Relaxed structures from a DFT study of CH3NHCH2 adsorbed on Co(0001)

They can include metastable forms and reference structures, such as a clean host or a free molecule. Learned potentials proposed many of the starting structures, and made any amorphous part.

A slab (C2Co64H6N, net moment 103.4 μB), relaxed in rev-vdW-DF2 with the first 32 atoms held:
73
Lattice="9.913 0 0 -4.9565 8.5849 0 0 0 22.5" pbc="T T F"
Co 0 1.431 6
Co 2.478 1.431 6
Co 4.957 1.431 6
Co 7.435 1.431 6
Co -1.239 3.577 6
Co 1.239 3.577 6
Co 3.717 3.577 6
Co 6.196 3.577 6
Co -2.478 5.723 6
Co 0 5.723 6
Co 2.478 5.723 6
Co 4.957 5.723 6
Co -3.717 7.87 6
Co -1.239 7.87 6
Co 1.239 7.87 6
Co 3.717 7.87 6
Co 1.239 0.715 8.001
Co 3.717 0.715 8.001
Co 6.196 0.715 8.001
Co 8.674 0.715 8.001
Co 0 2.862 8.001
Co 2.478 2.862 8.001
Co 4.957 2.862 8.001
Co 7.435 2.862 8.001
Co -1.239 5.008 8.001
Co 1.239 5.008 8.001
Co 3.717 5.008 8.001
Co 6.196 5.008 8.001
Co -2.478 7.154 8.001
Co 0 7.154 8.001
Co 2.478 7.154 8.001
Co 4.957 7.154 8.001
Co 0.018 1.42 10.046
Co 4.954 1.425 10.045
Co 7.439 1.432 10.039
Co -1.238 3.574 10.037
Co 1.243 3.573 10.028
Co 3.726 3.573 10.03
Co 6.202 3.574 10.041
Co -2.475 5.729 10.044
Co 0.006 5.716 10.028
Co 2.485 5.72 10.037
Co 4.965 5.718 10.029
Co 1.25 7.869 10.029
Co 3.723 7.869 10.028
Co 2.479 1.416 10.061
Co -3.703 7.878 10.063
Co -1.236 7.868 10.056
Co 4.938 7.127 11.948
Co 3.731 0.69 12.035
Co 6.201 0.71 11.977
Co 8.659 0.713 11.967
Co -0.008 2.877 11.963
Co 2.492 2.891 11.95
Co 4.959 2.858 11.976
Co 7.433 2.863 11.986
Co -1.232 5.008 11.975
Co 1.247 5.004 11.976
Co 3.725 5.005 11.978
Co 6.199 5.01 11.978
Co 0.045 7.129 11.958
Co -2.451 7.159 12.042
Co 2.488 7.151 11.98
Co 1.208 0.742 12.082
C -2.281 8.442 13.716
H 3.553 0.4 14.134
N 1.431 0.558 14.063
H -2.255 7.413 14.144
H -4.234 8.481 14.395
H 2.278 2.416 14.578
C 1.55 1.699 14.987
H 0.577 2.202 15.062
H 1.884 1.363 15.984

A slab (C2Co64H6N, net moment 103.5 μB), relaxed in rev-vdW-DF2 with the first 32 atoms held:
73
Lattice="9.913 0 0 -4.9565 8.5849 0 0 0 22.5" pbc="T T F"
Co 0 1.431 6
Co 2.478 1.431 6
Co 4.957 1.431 6
Co 7.435 1.431 6
Co -1.239 3.577 6
Co 1.239 3.577 6
Co 3.717 3.577 6
Co 6.196 3.577 6
Co -2.478 5.723 6
Co 0 5.723 6
Co 2.478 5.723 6
Co 4.957 5.723 6
Co -3.717 7.87 6
Co -1.239 7.87 6
Co 1.239 7.87 6
Co 3.717 7.87 6
Co 1.239 0.715 8.001
Co 3.717 0.715 8.001
Co 6.196 0.715 8.001
Co 8.674 0.715 8.001
Co 0 2.862 8.001
Co 2.478 2.862 8.001
Co 4.957 2.862 8.001
Co 7.435 2.862 8.001
Co -1.239 5.008 8.001
Co 1.239 5.008 8.001
Co 3.717 5.008 8.001
Co 6.196 5.008 8.001
Co -2.478 7.154 8.001
Co 0 7.154 8.001
Co 2.478 7.154 8.001
Co 4.957 7.154 8.001
Co 0.007 1.425 10.035
Co 2.483 1.438 10.044
Co 4.965 1.442 10.044
Co 7.445 1.424 10.031
Co -1.23 3.574 10.034
Co 1.253 3.571 10.042
Co 6.19 3.565 10.044
Co -2.471 5.719 10.032
Co 0.003 5.721 10.035
Co 2.49 5.714 10.043
Co 4.952 5.715 10.046
Co -3.711 7.866 10.038
Co -1.232 7.864 10.031
Co 1.245 7.862 10.036
Co 3.725 7.865 10.036
Co 3.733 3.567 10.072
Co 3.719 0.681 11.95
Co 1.246 0.714 11.977
Co 6.212 0.698 11.965
Co 8.686 0.708 11.981
Co 0.004 2.856 11.972
Co 2.471 2.87 12.041
Co 7.457 2.851 11.961
Co -1.238 5.003 11.979
Co 1.209 5.024 11.958
Co 3.704 5.007 12.036
Co 6.221 5.021 11.954
Co 4.96 7.148 11.977
Co -2.478 7.153 11.982
Co 0.003 7.155 11.983
Co 2.485 7.152 11.974
Co 5.003 2.839 12.097
C 3.481 3.672 13.714
N 4.703 2.94 14.073
H 2.57 3.189 14.136
H 3.515 4.706 14.125
H 4.477 1.994 14.396
H 5.881 4.597 14.616
C 5.622 3.604 15.013
H 6.543 3.012 15.091
H 5.153 3.716 16.006

A slab (C2Co64H6N, net moment 103.4 μB), relaxed in rev-vdW-DF2 with the first 32 atoms held:
73
Lattice="9.913 0 0 -4.9565 8.5849 0 0 0 22.5" pbc="T T F"
Co 0 1.431 6
Co 2.478 1.431 6
Co 4.957 1.431 6
Co 7.435 1.431 6
Co -1.239 3.577 6
Co 1.239 3.577 6
Co 3.717 3.577 6
Co 6.196 3.577 6
Co -2.478 5.723 6
Co 0 5.723 6
Co 2.478 5.723 6
Co 4.957 5.723 6
Co -3.717 7.87 6
Co -1.239 7.87 6
Co 1.239 7.87 6
Co 3.717 7.87 6
Co 1.239 0.715 8.001
Co 3.717 0.715 8.001
Co 6.196 0.715 8.001
Co 8.674 0.715 8.001
Co 0 2.862 8.001
Co 2.478 2.862 8.001
Co 4.957 2.862 8.001
Co 7.435 2.862 8.001
Co -1.239 5.008 8.001
Co 1.239 5.008 8.001
Co 3.717 5.008 8.001
Co 6.196 5.008 8.001
Co -2.478 7.154 8.001
Co 0 7.154 8.001
Co 2.478 7.154 8.001
Co 4.957 7.154 8.001
Co 0.008 1.423 10.037
Co 2.483 1.419 10.036
Co 4.96 1.426 10.028
Co 7.445 1.426 10.029
Co -1.231 3.57 10.028
Co 1.247 3.587 10.044
Co 3.724 3.57 10.027
Co 6.204 3.572 10.037
Co -2.471 5.722 10.031
Co 4.965 5.721 10.03
Co -3.71 7.865 10.04
Co -1.229 7.857 10.046
Co 3.718 7.857 10.045
Co 0.02 5.718 10.064
Co 2.473 5.717 10.063
Co 1.246 7.86 10.056
Co 1.243 0.706 11.983
Co 3.725 0.713 11.975
Co 8.676 0.714 11.975
Co 6.201 0.758 11.957
Co -0.004 2.844 11.965
Co 2.493 2.84 11.961
Co 4.961 2.861 11.977
Co 7.443 2.862 11.979
Co -1.27 4.995 11.95
Co 3.756 4.994 11.951
Co 6.202 5.007 11.98
Co -2.472 7.148 11.98
Co 4.959 7.149 11.977
Co 0.018 7.167 12.038
Co 2.469 7.169 12.035
Co 1.25 4.963 12.085
C 1.221 6.657 13.706
N 1.199 5.234 14.068
H 0.333 7.198 14.113
H 2.122 7.152 14.132
H 0.269 4.955 14.399
H 3.231 5.029 14.577
C 2.245 4.768 14.992
H 2.187 3.675 15.077
H 2.129 5.235 15.985

A slab (C2Co64H6N, net moment 103.4 μB), relaxed in rev-vdW-DF2 with the first 32 atoms held:
73
Lattice="9.913 0 0 -4.9565 8.5849 0 0 0 22.5" pbc="T T F"
Co 0 1.431 6
Co 2.478 1.431 6
Co 4.957 1.431 6
Co 7.435 1.431 6
Co -1.239 3.577 6
Co 1.239 3.577 6
Co 3.717 3.577 6
Co 6.196 3.577 6
Co -2.478 5.723 6
Co 0 5.723 6
Co 2.478 5.723 6
Co 4.957 5.723 6
Co -3.717 7.87 6
Co -1.239 7.87 6
Co 1.239 7.87 6
Co 3.717 7.87 6
Co 1.239 0.715 8.001
Co 3.717 0.715 8.001
Co 6.196 0.715 8.001
Co 8.674 0.715 8.001
Co 0 2.862 8.001
Co 2.478 2.862 8.001
Co 4.957 2.862 8.001
Co 7.435 2.862 8.001
Co -1.239 5.008 8.001
Co 1.239 5.008 8.001
Co 3.717 5.008 8.001
Co 6.196 5.008 8.001
Co -2.478 7.154 8.001
Co 0 7.154 8.001
Co 2.478 7.154 8.001
Co 4.957 7.154 8.001
Co 0.007 1.425 10.029
Co 2.486 1.428 10.038
Co 4.966 1.425 10.028
Co 7.447 1.437 10.044
Co 1.25 3.576 10.027
Co 3.723 3.577 10.03
Co -0.005 5.712 10.045
Co 2.49 5.724 10.038
Co 4.973 5.72 10.047
Co -3.712 7.864 10.031
Co -1.229 7.866 10.028
Co 1.252 7.868 10.036
Co 3.725 7.866 10.041
Co -1.236 3.586 10.064
Co 6.207 3.576 10.056
Co -2.464 5.709 10.063
Co 0.033 2.834 11.949
Co 1.243 0.713 11.98
Co 3.723 0.711 11.975
Co 6.2 0.716 11.973
Co 8.683 0.717 11.978
Co 4.923 2.837 11.958
Co 2.48 2.859 11.981
Co 7.42 2.863 12.039
Co 1.264 5.004 11.966
Co 3.723 5.003 11.978
Co 6.193 4.986 12.034
Co -2.481 7.187 11.952
Co 0.017 7.168 11.961
Co 2.489 7.156 11.983
Co 4.964 7.151 11.979
Co -1.202 5.034 12.086
C 7.269 4.157 13.705
H 7.248 3.119 14.115
H 6.386 4.688 14.127
N -1.405 4.855 14.068
H -0.693 4.194 14.396
H -2.248 6.714 14.578
C -1.53 5.991 14.995
H -0.555 6.486 15.086
H -1.881 5.652 15.985

A slab (C2Co64H6N, net moment 103.5 μB), relaxed in rev-vdW-DF2 with the first 32 atoms held:
73
Lattice="9.913 0 0 -4.9565 8.5849 0 0 0 22.5" pbc="T T F"
Co 0 1.431 6
Co 2.478 1.431 6
Co 4.957 1.431 6
Co 7.435 1.431 6
Co -1.239 3.577 6
Co 1.239 3.577 6
Co 3.717 3.577 6
Co 6.196 3.577 6
Co -2.478 5.723 6
Co 0 5.723 6
Co 2.478 5.723 6
Co 4.957 5.723 6
Co -3.717 7.87 6
Co -1.239 7.87 6
Co 1.239 7.87 6
Co 3.717 7.87 6
Co 1.239 0.715 8.001
Co 3.717 0.715 8.001
Co 6.196 0.715 8.001
Co 8.674 0.715 8.001
Co 0 2.862 8.001
Co 2.478 2.862 8.001
Co 4.957 2.862 8.001
Co 7.435 2.862 8.001
Co -1.239 5.008 8.001
Co 1.239 5.008 8.001
Co 3.717 5.008 8.001
Co 6.196 5.008 8.001
Co -2.478 7.154 8.001
Co 0 7.154 8.001
Co 2.478 7.154 8.001
Co 4.957 7.154 8.001
Co 0.009 1.429 10.036
Co 2.492 1.425 10.043
Co 7.43 1.418 10.045
Co -1.231 3.574 10.031
Co 1.243 3.575 10.034
Co 3.73 3.567 10.043
Co 6.192 3.569 10.045
Co -2.472 5.719 10.038
Co 0.007 5.719 10.031
Co 2.486 5.716 10.034
Co 4.965 5.72 10.035
Co -3.71 7.864 10.036
Co -1.234 7.877 10.046
Co 1.247 7.88 10.044
Co 3.729 7.864 10.031
Co 4.973 1.422 10.072
Co 1.244 0.71 11.974
Co 3.712 0.726 12.035
Co 8.697 0.709 11.965
Co 0.001 2.857 11.983
Co 2.449 2.878 11.958
Co 4.946 2.862 12.042
Co 7.465 2.877 11.95
Co -1.238 5.007 11.981
Co 1.244 5.008 11.979
Co 3.725 5.006 11.972
Co 6.201 5.002 11.977
Co 0.001 7.124 11.953
Co 2.499 7.139 11.96
Co 4.969 7.147 11.981
Co -2.471 7.153 11.977
Co 6.238 0.685 12.097
C 4.759 1.578 13.713
N 6.001 0.882 14.074
H 3.878 1.036 14.124
H 4.726 2.611 14.133
H 6.707 1.549 14.404
H 0.201 7.612 14.602
C 0.924 8.334 15.008
H 1.899 7.835 15.092
H 5.54 0.094 15.999
